Relaxed structures from a DFT study of chd adsorbed on Ru(0001) precovered with 9.8 O per nm²

They can include metastable forms and reference structures, such as a clean host or a free molecule. Learned potentials proposed many of the starting structures, and made any amorphous part.

A slab (O10Ru64), relaxed in rev-vdW-DF2 with the first 32 atoms held:
74
Lattice="10.8425 0 0 -5.4212 9.3898 0 0 0 22.5" pbc="T T F"
Ru 0 1.565 6
Ru 2.711 1.565 6
Ru 5.421 1.565 6
Ru 8.132 1.565 6
Ru -1.355 3.912 6
Ru 1.355 3.912 6
Ru 4.066 3.912 6
Ru 6.777 3.912 6
Ru -2.711 6.26 6
Ru 0 6.26 6
Ru 2.711 6.26 6
Ru 5.421 6.26 6
Ru -4.066 8.607 6
Ru -1.355 8.607 6
Ru 1.355 8.607 6
Ru 4.066 8.607 6
Ru 1.355 0.783 8.138
Ru 4.066 0.783 8.138
Ru 6.777 0.783 8.138
Ru 9.487 0.783 8.138
Ru 0 3.13 8.138
Ru 2.711 3.13 8.138
Ru 5.421 3.13 8.138
Ru 8.132 3.13 8.138
Ru -1.355 5.477 8.138
Ru 1.355 5.477 8.138
Ru 4.066 5.477 8.138
Ru 6.777 5.477 8.138
Ru -2.711 7.825 8.138
Ru 0 7.825 8.138
Ru 2.711 7.825 8.138
Ru 5.421 7.825 8.138
Ru 8.14 1.566 10.242
Ru 2.704 6.255 10.244
Ru -1.367 8.614 10.244
Ru 1.353 8.611 10.23
Ru -0.002 1.559 10.251
Ru 2.715 1.572 10.253
Ru 5.417 1.561 10.307
Ru -1.363 3.906 10.309
Ru 1.346 3.916 10.252
Ru 4.053 3.923 10.309
Ru 6.769 3.932 10.26
Ru -2.727 6.25 10.26
Ru 0.005 6.261 10.307
Ru 5.439 6.255 10.258
Ru -4.056 8.61 10.306
Ru 4.056 8.617 10.309
Ru 1.342 0.738 12.447
Ru 4.077 0.829 12.421
Ru 6.778 0.766 12.401
Ru 9.522 0.75 12.422
Ru 5.371 3.104 12.383
Ru 8.118 3.122 12.403
Ru -0.031 3.168 12.449
Ru -1.304 5.449 12.387
Ru 1.308 5.464 12.419
Ru 4.068 5.493 12.403
Ru -2.702 7.817 12.405
Ru 0.016 7.836 12.4
Ru 2.692 7.835 12.403
Ru 5.422 7.88 12.38
Ru 2.754 3.139 12.45
Ru 6.774 5.48 12.472
O 8.148 1.555 13.633
O 6.685 3.835 13.639
O -2.595 6.218 13.64
O 2.695 6.253 13.629
O 5.399 6.38 13.644
O -1.355 8.625 13.63
O -0.011 1.548 13.673
O 2.735 1.561 13.676
O 1.348 3.933 13.676
O 1.353 8.609 13.672

A slab (O10Ru64), relaxed in rev-vdW-DF2 with the first 32 atoms held:
74
Lattice="10.8425 0 0 -5.4212 9.3898 0 0 0 22.5" pbc="T T F"
Ru 0 1.565 6
Ru 2.711 1.565 6
Ru 5.421 1.565 6
Ru 8.132 1.565 6
Ru -1.355 3.912 6
Ru 1.355 3.912 6
Ru 4.066 3.912 6
Ru 6.777 3.912 6
Ru -2.711 6.26 6
Ru 0 6.26 6
Ru 2.711 6.26 6
Ru 5.421 6.26 6
Ru -4.066 8.607 6
Ru -1.355 8.607 6
Ru 1.355 8.607 6
Ru 4.066 8.607 6
Ru 1.355 0.783 8.138
Ru 4.066 0.783 8.138
Ru 6.777 0.783 8.138
Ru 9.487 0.783 8.138
Ru 0 3.13 8.138
Ru 2.711 3.13 8.138
Ru 5.421 3.13 8.138
Ru 8.132 3.13 8.138
Ru -1.355 5.477 8.138
Ru 1.355 5.477 8.138
Ru 4.066 5.477 8.138
Ru 6.777 5.477 8.138
Ru -2.711 7.825 8.138
Ru 0 7.825 8.138
Ru 2.711 7.825 8.138
Ru 5.421 7.825 8.138
Ru 0.012 1.549 10.262
Ru 5.433 1.549 10.261
Ru 2.698 1.553 10.264
Ru 8.12 1.552 10.264
Ru -1.363 3.936 10.277
Ru 1.352 3.93 10.269
Ru 4.059 3.936 10.278
Ru 6.773 3.93 10.269
Ru -2.705 6.251 10.255
Ru -0.007 6.253 10.254
Ru 2.717 6.251 10.255
Ru 5.414 6.253 10.254
Ru -4.071 8.623 10.269
Ru -1.36 8.616 10.34
Ru 1.35 8.623 10.269
Ru 4.062 8.616 10.34
Ru -0.002 3.18 12.346
Ru 5.42 3.18 12.346
Ru 4.07 0.795 12.428
Ru 9.492 0.795 12.428
Ru 2.707 3.183 12.352
Ru 8.128 3.183 12.352
Ru -1.354 5.428 12.415
Ru 1.356 5.414 12.43
Ru 4.066 5.428 12.415
Ru 6.777 5.414 12.43
Ru -2.702 7.846 12.446
Ru -0.01 7.849 12.45
Ru 2.719 7.846 12.446
Ru 5.411 7.85 12.449
Ru 1.354 0.776 12.474
Ru 6.775 0.775 12.474
O -0.02 1.685 13.631
O 2.735 1.681 13.626
O 5.401 1.685 13.63
O 8.157 1.681 13.625
O -2.693 6.206 13.645
O -0.013 6.208 13.644
O 2.728 6.206 13.645
O 5.407 6.208 13.644
O -4.063 8.595 13.706
O 1.358 8.595 13.707

A slab (O10Ru64), relaxed in rev-vdW-DF2 with the first 32 atoms held:
74
Lattice="10.8425 0 0 -5.4212 9.3898 0 0 0 22.5" pbc="T T F"
Ru 0 1.565 6
Ru 2.711 1.565 6
Ru 5.421 1.565 6
Ru 8.132 1.565 6
Ru -1.355 3.912 6
Ru 1.355 3.912 6
Ru 4.066 3.912 6
Ru 6.777 3.912 6
Ru -2.711 6.26 6
Ru 0 6.26 6
Ru 2.711 6.26 6
Ru 5.421 6.26 6
Ru -4.066 8.607 6
Ru -1.355 8.607 6
Ru 1.355 8.607 6
Ru 4.066 8.607 6
Ru 1.355 0.783 8.138
Ru 4.066 0.783 8.138
Ru 6.777 0.783 8.138
Ru 9.487 0.783 8.138
Ru 0 3.13 8.138
Ru 2.711 3.13 8.138
Ru 5.421 3.13 8.138
Ru 8.132 3.13 8.138
Ru -1.355 5.477 8.138
Ru 1.355 5.477 8.138
Ru 4.066 5.477 8.138
Ru 6.777 5.477 8.138
Ru -2.711 7.825 8.138
Ru 0 7.825 8.138
Ru 2.711 7.825 8.138
Ru 5.421 7.825 8.138
Ru 2.733 1.572 10.247
Ru -0.004 1.557 10.277
Ru 5.42 1.551 10.259
Ru 8.12 1.574 10.256
Ru -1.384 3.92 10.306
Ru 1.367 3.924 10.266
Ru 4.047 3.919 10.349
Ru 6.788 3.921 10.274
Ru -2.728 6.25 10.264
Ru 0.014 6.249 10.257
Ru 2.709 6.24 10.265
Ru 5.424 6.231 10.251
Ru -4.073 8.612 10.26
Ru -1.36 8.634 10.283
Ru 1.352 8.633 10.275
Ru 4.066 8.62 10.271
Ru 2.683 7.83 12.344
Ru -0.004 7.882 12.349
Ru 1.287 0.709 12.414
Ru 4.07 0.727 12.415
Ru 6.783 0.712 12.44
Ru 9.577 0.739 12.421
Ru 2.694 3.128 12.441
Ru 5.411 3.139 12.45
Ru -0.023 3.159 12.359
Ru -1.371 5.485 12.411
Ru 4.063 5.487 12.438
Ru -2.694 7.848 12.35
Ru 5.419 7.927 12.419
Ru 8.188 3.127 12.452
Ru 1.375 5.463 12.476
Ru 6.78 5.47 12.474
O 2.685 1.501 13.619
O 8.209 1.495 13.636
O 5.402 6.325 13.631
O -2.681 6.364 13.639
O -0.021 6.362 13.605
O 5.408 1.514 13.656
O 1.265 3.834 13.68
O 6.801 3.88 13.683
O 2.733 6.362 13.66
O 0.009 -0.001 13.818

A slab (O10Ru64), relaxed in rev-vdW-DF2 with the first 32 atoms held:
74
Lattice="10.8425 0 0 -5.4212 9.3898 0 0 0 22.5" pbc="T T F"
Ru 0 1.565 6
Ru 2.711 1.565 6
Ru 5.421 1.565 6
Ru 8.132 1.565 6
Ru -1.355 3.912 6
Ru 1.355 3.912 6
Ru 4.066 3.912 6
Ru 6.777 3.912 6
Ru -2.711 6.26 6
Ru 0 6.26 6
Ru 2.711 6.26 6
Ru 5.421 6.26 6
Ru -4.066 8.607 6
Ru -1.355 8.607 6
Ru 1.355 8.607 6
Ru 4.066 8.607 6
Ru 1.355 0.783 8.138
Ru 4.066 0.783 8.138
Ru 6.777 0.783 8.138
Ru 9.487 0.783 8.138
Ru 0 3.13 8.138
Ru 2.711 3.13 8.138
Ru 5.421 3.13 8.138
Ru 8.132 3.13 8.138
Ru -1.355 5.477 8.138
Ru 1.355 5.477 8.138
Ru 4.066 5.477 8.138
Ru 6.777 5.477 8.138
Ru -2.711 7.825 8.138
Ru 0 7.825 8.138
Ru 2.711 7.825 8.138
Ru 5.421 7.825 8.138
Ru 8.126 1.551 10.249
Ru -0.006 6.246 10.249
Ru 0.006 1.557 10.263
Ru 2.701 1.556 10.267
Ru 5.43 1.553 10.254
Ru -1.359 3.937 10.287
Ru 1.357 3.932 10.294
Ru 4.056 3.928 10.258
Ru 6.759 3.921 10.303
Ru -2.701 6.248 10.254
Ru 2.717 6.252 10.263
Ru 5.411 6.251 10.267
Ru -4.076 8.623 10.258
Ru -1.373 8.615 10.303
Ru 1.352 8.632 10.287
Ru 4.067 8.627 10.294
Ru 4.096 0.737 12.433
Ru 6.781 0.732 12.434
Ru 9.456 0.772 12.428
Ru 0.004 3.187 12.362
Ru 2.699 3.16 12.426
Ru 5.42 3.154 12.43
Ru 8.118 3.175 12.366
Ru -1.351 5.426 12.434
Ru 6.807 5.432 12.433
Ru 1.324 5.467 12.429
Ru -2.711 7.849 12.43
Ru -0.014 7.87 12.366
Ru 2.715 7.882 12.362
Ru 5.41 7.855 12.426
Ru 1.349 0.783 12.465
Ru 4.06 5.478 12.465
O 2.73 1.573 13.635
O 8.118 1.638 13.63
O -0.046 1.676 13.621
O -0.014 6.333 13.63
O 5.441 6.268 13.634
O 2.665 6.371 13.621
O 5.455 1.527 13.652
O 4.051 3.909 13.685
O -2.677 6.222 13.652
O -4.081 8.605 13.685

A slab (C6H8O10Ru64), relaxed in rev-vdW-DF2 with the first 32 atoms held:
88
Lattice="10.8425 0 0 -5.4212 9.3898 0 0 0 25" pbc="T T F"
Ru 0 1.565 6
Ru 2.711 1.565 6
Ru 5.421 1.565 6
Ru 8.132 1.565 6
Ru -1.355 3.912 6
Ru 1.355 3.912 6
Ru 4.066 3.912 6
Ru 6.777 3.912 6
Ru -2.711 6.26 6
Ru 0 6.26 6
Ru 2.711 6.26 6
Ru 5.421 6.26 6
Ru -4.066 8.607 6
Ru -1.355 8.607 6
Ru 1.355 8.607 6
Ru 4.066 8.607 6
Ru 1.355 0.783 8.138
Ru 4.066 0.783 8.138
Ru 6.777 0.783 8.138
Ru 9.487 0.783 8.138
Ru 0 3.13 8.138
Ru 2.711 3.13 8.138
Ru 5.421 3.13 8.138
Ru 8.132 3.13 8.138
Ru -1.355 5.477 8.138
Ru 1.355 5.477 8.138
Ru 4.066 5.477 8.138
Ru 6.777 5.477 8.138
Ru -2.711 7.825 8.138
Ru 0 7.825 8.138
Ru 2.711 7.825 8.138
Ru 5.421 7.825 8.138
Ru 0.005 1.56 10.235
Ru 1.362 3.91 10.234
Ru 6.772 3.925 10.236
Ru -2.724 6.257 10.236
Ru 2.721 1.559 10.252
Ru 5.416 1.56 10.275
Ru 8.123 1.558 10.254
Ru -1.357 3.913 10.329
Ru 4.068 3.921 10.295
Ru 0.001 6.271 10.254
Ru 2.704 6.273 10.284
Ru 5.422 6.259 10.256
Ru -4.073 8.601 10.295
Ru -1.354 8.614 10.275
Ru 1.354 8.608 10.269
Ru 4.051 8.606 10.284
Ru 1.346 0.752 12.407
Ru 9.524 0.791 12.372
Ru -0.01 3.135 12.429
Ru 8.167 3.13 12.402
Ru 2.733 3.153 12.406
Ru 5.403 3.156 12.406
Ru -1.339 5.446 12.402
Ru 1.365 5.44 12.371
Ru 4.089 5.484 12.401
Ru 6.759 5.488 12.386
Ru -2.744 7.827 12.406
Ru 5.426 7.801 12.399
Ru 4.046 0.794 12.473
Ru 6.803 0.775 12.479
Ru 0.018 7.805 12.479
Ru 2.797 7.774 12.542
O 6.784 3.938 13.616
O -2.73 6.24 13.617
O -0.001 1.518 13.658
O 2.682 1.582 13.656
O 5.403 1.626 13.666
O 8.217 1.57 13.655
O 1.396 3.937 13.658
O 0.037 6.184 13.655
O -1.419 8.592 13.666
O 1.391 8.585 13.679
C 3.949 5.48 14.601
C 3.178 6.718 14.58
C 5.343 7.929 14.598
C 3.884 7.96 14.581
H 3.33 4.598 14.803
H -5.059 8.912 14.797
H 2.131 6.698 14.899
H 3.368 8.868 14.907
H 5.835 4.681 15.318
H -3.849 6.715 15.315
C 5.164 5.526 15.516
C 5.925 6.863 15.515
H 4.762 5.345 16.531
H 5.877 7.301 16.53

A slab (C6H8O10Ru64), relaxed in rev-vdW-DF2 with the first 32 atoms held:
88
Lattice="10.8425 0 0 -5.4212 9.3898 0 0 0 25" pbc="T T F"
Ru 0 1.565 6
Ru 2.711 1.565 6
Ru 5.421 1.565 6
Ru 8.132 1.565 6
Ru -1.355 3.912 6
Ru 1.355 3.912 6
Ru 4.066 3.912 6
Ru 6.777 3.912 6
Ru -2.711 6.26 6
Ru 0 6.26 6
Ru 2.711 6.26 6
Ru 5.421 6.26 6
Ru -4.066 8.607 6
Ru -1.355 8.607 6
Ru 1.355 8.607 6
Ru 4.066 8.607 6
Ru 1.355 0.783 8.138
Ru 4.066 0.783 8.138
Ru 6.777 0.783 8.138
Ru 9.487 0.783 8.138
Ru 0 3.13 8.138
Ru 2.711 3.13 8.138
Ru 5.421 3.13 8.138
Ru 8.132 3.13 8.138
Ru -1.355 5.477 8.138
Ru 1.355 5.477 8.138
Ru 4.066 5.477 8.138
Ru 6.777 5.477 8.138
Ru -2.711 7.825 8.138
Ru 0 7.825 8.138
Ru 2.711 7.825 8.138
Ru 5.421 7.825 8.138
Ru 0.003 1.58 10.246
Ru 1.341 3.919 10.245
Ru 2.72 1.569 10.261
Ru 5.422 1.563 10.284
Ru 8.129 1.58 10.252
Ru -1.355 3.897 10.306
Ru 4.069 3.916 10.268
Ru 6.79 3.923 10.253
Ru -2.719 6.265 10.256
Ru -0.002 6.276 10.275
Ru 2.698 6.269 10.288
Ru 5.422 6.255 10.254
Ru -4.061 8.583 10.268
Ru -1.363 8.59 10.259
Ru 1.338 8.595 10.256
Ru 4.05 8.604 10.283
Ru 1.326 0.744 12.314
Ru 6.807 0.774 12.388
Ru 9.529 0.779 12.383
Ru 4.043 0.887 12.415
Ru 2.806 3.098 12.41
Ru 5.33 3.09 12.41
Ru 1.379 5.464 12.378
Ru 4.08 5.517 12.381
Ru 6.748 5.512 12.386
Ru 5.423 7.801 12.385
Ru -2.762 7.868 12.4
Ru 0.038 3.104 12.496
Ru 8.12 3.111 12.47
Ru -1.347 5.47 12.483
Ru 0.003 7.836 12.467
Ru 2.782 7.78 12.536
O 1.485 3.912 13.644
O 6.673 3.92 13.608
O -2.78 6.32 13.649
O -1.433 8.715 13.636
O 1.353 8.655 13.649
O 0.098 1.439 13.682
O 8.136 1.508 13.658
O -1.359 3.895 13.692
O 0.069 6.255 13.671
O 4.062 2.355 13.82
C 3.886 5.534 14.575
C 3.13 6.785 14.585
C 5.318 7.94 14.584
C 3.859 8.01 14.579
H 3.257 4.655 14.758
H -5.057 8.913 14.774
H 2.087 6.783 14.919
H 3.363 8.931 14.902
H 5.754 4.695 15.294
H 6.94 6.718 15.351
C 5.093 5.546 15.501
C 5.868 6.873 15.52
H 4.681 5.354 16.51
H 5.793 7.318 16.531

A slab (C6H8O10Ru64), relaxed in rev-vdW-DF2 with the first 32 atoms held:
88
Lattice="10.8425 0 0 -5.4212 9.3898 0 0 0 25" pbc="T T F"
Ru 0 1.565 6
Ru 2.711 1.565 6
Ru 5.421 1.565 6
Ru 8.132 1.565 6
Ru -1.355 3.912 6
Ru 1.355 3.912 6
Ru 4.066 3.912 6
Ru 6.777 3.912 6
Ru -2.711 6.26 6
Ru 0 6.26 6
Ru 2.711 6.26 6
Ru 5.421 6.26 6
Ru -4.066 8.607 6
Ru -1.355 8.607 6
Ru 1.355 8.607 6
Ru 4.066 8.607 6
Ru 1.355 0.783 8.138
Ru 4.066 0.783 8.138
Ru 6.777 0.783 8.138
Ru 9.487 0.783 8.138
Ru 0 3.13 8.138
Ru 2.711 3.13 8.138
Ru 5.421 3.13 8.138
Ru 8.132 3.13 8.138
Ru -1.355 5.477 8.138
Ru 1.355 5.477 8.138
Ru 4.066 5.477 8.138
Ru 6.777 5.477 8.138
Ru -2.711 7.825 8.138
Ru 0 7.825 8.138
Ru 2.711 7.825 8.138
Ru 5.421 7.825 8.138
Ru 2.732 1.57 10.248
Ru -0.002 1.563 10.284
Ru 5.418 1.55 10.257
Ru 8.122 1.573 10.256
Ru -1.376 3.919 10.316
Ru 1.362 3.924 10.268
Ru 4.051 3.922 10.344
Ru 6.788 3.922 10.271
Ru -2.727 6.248 10.261
Ru 0.012 6.246 10.255
Ru 2.709 6.242 10.261
Ru 5.426 6.232 10.251
Ru -4.075 8.614 10.258
Ru -1.362 8.636 10.28
Ru 1.35 8.634 10.272
Ru 4.066 8.617 10.27
Ru -2.696 7.844 12.345
Ru 2.681 7.829 12.338
Ru -0.005 7.878 12.341
Ru 1.287 0.709 12.417
Ru 4.067 0.725 12.417
Ru 6.773 0.71 12.434
Ru 9.575 0.733 12.415
Ru 2.706 3.125 12.428
Ru 5.408 3.137 12.446
Ru 8.178 3.128 12.446
Ru -0.035 3.151 12.398
Ru -1.37 5.487 12.417
Ru 4.062 5.488 12.436
Ru 5.418 7.925 12.418
Ru 1.376 5.473 12.47
Ru 6.78 5.467 12.475
O 2.681 1.501 13.627
O 8.198 1.482 13.628
O 5.402 6.323 13.633
O -2.684 6.364 13.649
O -0.018 6.369 13.611
O 5.405 1.512 13.663
O 1.31 3.851 13.666
O 6.79 3.878 13.689
O 2.732 6.362 13.667
O -5.414 9.383 13.824
H -0.611 2.619 14.771
C -0.747 2.572 15.895
H -0.623 1.506 16.134
H 7.884 2.363 16.115
H 1.323 3.204 16.099
C 8.719 3.063 16.174
H -1.47 6.397 16.297
C -2.347 4.389 16.368
C 0.034 4.895 16.414
C -1.25 5.33 16.351
H 0.86 5.61 16.425
C 0.339 3.437 16.532
H 7.478 4.763 16.49
H 0.415 3.186 17.612

A slab (C6H8O10Ru64), relaxed in rev-vdW-DF2 with the first 32 atoms held:
88
Lattice="10.8425 0 0 -5.4212 9.3898 0 0 0 25" pbc="T T F"
Ru 0 1.565 6
Ru 2.711 1.565 6
Ru 5.421 1.565 6
Ru 8.132 1.565 6
Ru -1.355 3.912 6
Ru 1.355 3.912 6
Ru 4.066 3.912 6
Ru 6.777 3.912 6
Ru -2.711 6.26 6
Ru 0 6.26 6
Ru 2.711 6.26 6
Ru 5.421 6.26 6
Ru -4.066 8.607 6
Ru -1.355 8.607 6
Ru 1.355 8.607 6
Ru 4.066 8.607 6
Ru 1.355 0.783 8.138
Ru 4.066 0.783 8.138
Ru 6.777 0.783 8.138
Ru 9.487 0.783 8.138
Ru 0 3.13 8.138
Ru 2.711 3.13 8.138
Ru 5.421 3.13 8.138
Ru 8.132 3.13 8.138
Ru -1.355 5.477 8.138
Ru 1.355 5.477 8.138
Ru 4.066 5.477 8.138
Ru 6.777 5.477 8.138
Ru -2.711 7.825 8.138
Ru 0 7.825 8.138
Ru 2.711 7.825 8.138
Ru 5.421 7.825 8.138
Ru 2.733 1.572 10.248
Ru -0.005 1.556 10.277
Ru 5.42 1.552 10.26
Ru 8.121 1.574 10.257
Ru -1.385 3.921 10.305
Ru 1.367 3.925 10.264
Ru 4.046 3.919 10.349
Ru 6.788 3.921 10.272
Ru 0.013 6.25 10.255
Ru 2.71 6.238 10.265
Ru 5.423 6.23 10.253
Ru -2.727 6.25 10.262
Ru -4.073 8.614 10.258
Ru -1.359 8.636 10.281
Ru 1.35 8.635 10.274
Ru 4.066 8.62 10.27
Ru -2.694 7.845 12.346
Ru 2.683 7.832 12.337
Ru -0.004 7.879 12.348
Ru 1.286 0.709 12.413
Ru 4.074 0.726 12.417
Ru 6.779 0.712 12.443
Ru 9.576 0.738 12.422
Ru 2.692 3.129 12.439
Ru 5.412 3.139 12.449
Ru 8.192 3.124 12.448
Ru -0.023 3.159 12.352
Ru -1.371 5.486 12.414
Ru 4.061 5.482 12.444
Ru 5.421 7.929 12.411
Ru 1.373 5.463 12.479
Ru 6.786 5.468 12.471
O 2.683 1.496 13.622
O 8.207 1.492 13.642
O 5.409 6.331 13.625
O -2.684 6.365 13.648
O -0.02 6.362 13.614
O 5.407 1.518 13.668
O 1.256 3.831 13.686
O 6.813 3.879 13.685
O 2.731 6.372 13.662
O -5.414 9.384 13.824
H 3.089 2.898 15.643
H 4.293 7.124 15.636
H 5.484 3.408 15.818
C 3.417 3.876 16.003
C 4.741 4.16 16.095
H 6.166 5.759 16.193
H 1.373 4.543 16.427
C 2.422 4.844 16.407
C 4.19 6.588 16.602
C 5.223 5.452 16.673
C 2.774 6.12 16.7
H 2.004 6.856 16.943
H 4.4 7.349 17.37
H 5.486 5.252 17.734

A slab (C6H8O10Ru64), relaxed in rev-vdW-DF2 with the first 32 atoms held:
88
Lattice="10.8425 0 0 -5.4212 9.3898 0 0 0 25" pbc="T T F"
Ru 0 1.565 6
Ru 2.711 1.565 6
Ru 5.421 1.565 6
Ru 8.132 1.565 6
Ru -1.355 3.912 6
Ru 1.355 3.912 6
Ru 4.066 3.912 6
Ru 6.777 3.912 6
Ru -2.711 6.26 6
Ru 0 6.26 6
Ru 2.711 6.26 6
Ru 5.421 6.26 6
Ru -4.066 8.607 6
Ru -1.355 8.607 6
Ru 1.355 8.607 6
Ru 4.066 8.607 6
Ru 1.355 0.783 8.138
Ru 4.066 0.783 8.138
Ru 6.777 0.783 8.138
Ru 9.487 0.783 8.138
Ru 0 3.13 8.138
Ru 2.711 3.13 8.138
Ru 5.421 3.13 8.138
Ru 8.132 3.13 8.138
Ru -1.355 5.477 8.138
Ru 1.355 5.477 8.138
Ru 4.066 5.477 8.138
Ru 6.777 5.477 8.138
Ru -2.711 7.825 8.138
Ru 0 7.825 8.138
Ru 2.711 7.825 8.138
Ru 5.421 7.825 8.138
Ru 2.733 1.571 10.249
Ru -0.002 1.56 10.282
Ru 5.419 1.551 10.258
Ru 8.123 1.571 10.255
Ru -1.379 3.92 10.314
Ru 1.364 3.925 10.268
Ru 4.05 3.919 10.347
Ru 6.786 3.923 10.272
Ru -2.727 6.247 10.262
Ru 0.012 6.247 10.254
Ru 2.711 6.24 10.261
Ru 5.425 6.23 10.25
Ru -4.074 8.613 10.257
Ru -1.36 8.636 10.279
Ru 1.352 8.634 10.272
Ru 4.065 8.62 10.27
Ru -2.695 7.846 12.344
Ru 2.682 7.827 12.338
Ru -0.003 7.88 12.342
Ru 1.288 0.706 12.414
Ru 4.072 0.725 12.417
Ru 6.777 0.71 12.437
Ru 9.577 0.736 12.419
Ru -0.034 3.148 12.384
Ru 2.704 3.125 12.432
Ru 8.177 3.124 12.44
Ru -1.37 5.489 12.418
Ru 4.061 5.486 12.438
Ru 5.418 7.921 12.412
Ru 5.411 3.139 12.452
Ru 1.377 5.474 12.469
Ru 6.782 5.466 12.478
O 2.685 1.498 13.624
O 8.202 1.488 13.634
O 5.402 6.324 13.632
O -2.684 6.371 13.648
O -0.015 6.371 13.615
O 5.406 1.512 13.665
O 1.283 3.841 13.66
O 6.803 3.878 13.695
O 2.732 6.361 13.668
O -5.411 9.373 13.819
H -1.122 4.372 14.871
H 8.123 2.884 15.915
H 9.571 0.875 15.995
C -1.105 4.339 15.993
H 1.167 1.167 16.052
C -0.842 1.864 16.16
C 0.508 2.023 16.205
H -1.695 5.211 16.309
C 9.091 3.021 16.42
C 0.324 4.44 16.395
C 1.086 3.317 16.478
H 0.775 5.428 16.517
H 2.154 3.387 16.692
H 8.868 3.049 17.508

A slab (O10Ru64), relaxed in rev-vdW-DF2 with the first 32 atoms held:
74
Lattice="10.8425 0 0 -5.4212 9.3898 0 0 0 25" pbc="T T F"
Ru 0 1.565 6
Ru 2.711 1.565 6
Ru 5.421 1.565 6
Ru 8.132 1.565 6
Ru -1.355 3.912 6
Ru 1.355 3.912 6
Ru 4.066 3.912 6
Ru 6.777 3.912 6
Ru -2.711 6.26 6
Ru 0 6.26 6
Ru 2.711 6.26 6
Ru 5.421 6.26 6
Ru -4.066 8.607 6
Ru -1.355 8.607 6
Ru 1.355 8.607 6
Ru 4.066 8.607 6
Ru 1.355 0.783 8.138
Ru 4.066 0.783 8.138
Ru 6.777 0.783 8.138
Ru 9.487 0.783 8.138
Ru 0 3.13 8.138
Ru 2.711 3.13 8.138
Ru 5.421 3.13 8.138
Ru 8.132 3.13 8.138
Ru -1.355 5.477 8.138
Ru 1.355 5.477 8.138
Ru 4.066 5.477 8.138
Ru 6.777 5.477 8.138
Ru -2.711 7.825 8.138
Ru 0 7.825 8.138
Ru 2.711 7.825 8.138
Ru 5.421 7.825 8.138
Ru 1.336 8.599 10.245
Ru -0.003 1.585 10.26
Ru 2.721 1.569 10.267
Ru 5.419 1.565 10.288
Ru 8.135 1.583 10.267
Ru -1.357 3.901 10.316
Ru 1.335 3.922 10.253
Ru 4.067 3.909 10.258
Ru 6.791 3.928 10.258
Ru 5.429 6.249 10.259
Ru -2.722 6.269 10.263
Ru -0.002 6.274 10.289
Ru 2.695 6.259 10.278
Ru -4.053 8.596 10.259
Ru -1.36 8.594 10.258
Ru 4.057 8.615 10.272
Ru 1.34 0.734 12.339
Ru 4.068 5.562 12.315
Ru 5.388 7.796 12.305
Ru 9.513 0.747 12.42
Ru 6.823 0.766 12.402
Ru 4.045 0.887 12.422
Ru 2.811 3.105 12.422
Ru 5.329 3.099 12.42
Ru 1.404 5.479 12.408
Ru 6.722 5.527 12.415
Ru 2.793 7.777 12.382
Ru -2.763 7.875 12.417
Ru 0.029 3.115 12.51
Ru 8.11 3.124 12.5
Ru -1.362 5.475 12.509
Ru 0.018 7.832 12.476
O 6.632 3.948 13.642
O 1.483 8.576 13.623
O -1.413 8.717 13.642
O 0.1 1.411 13.672
O 8.127 1.505 13.675
O -1.363 3.901 13.715
O 1.503 3.922 13.655
O -2.828 6.349 13.679
O 0.075 6.262 13.679
O 4.066 2.352 13.822
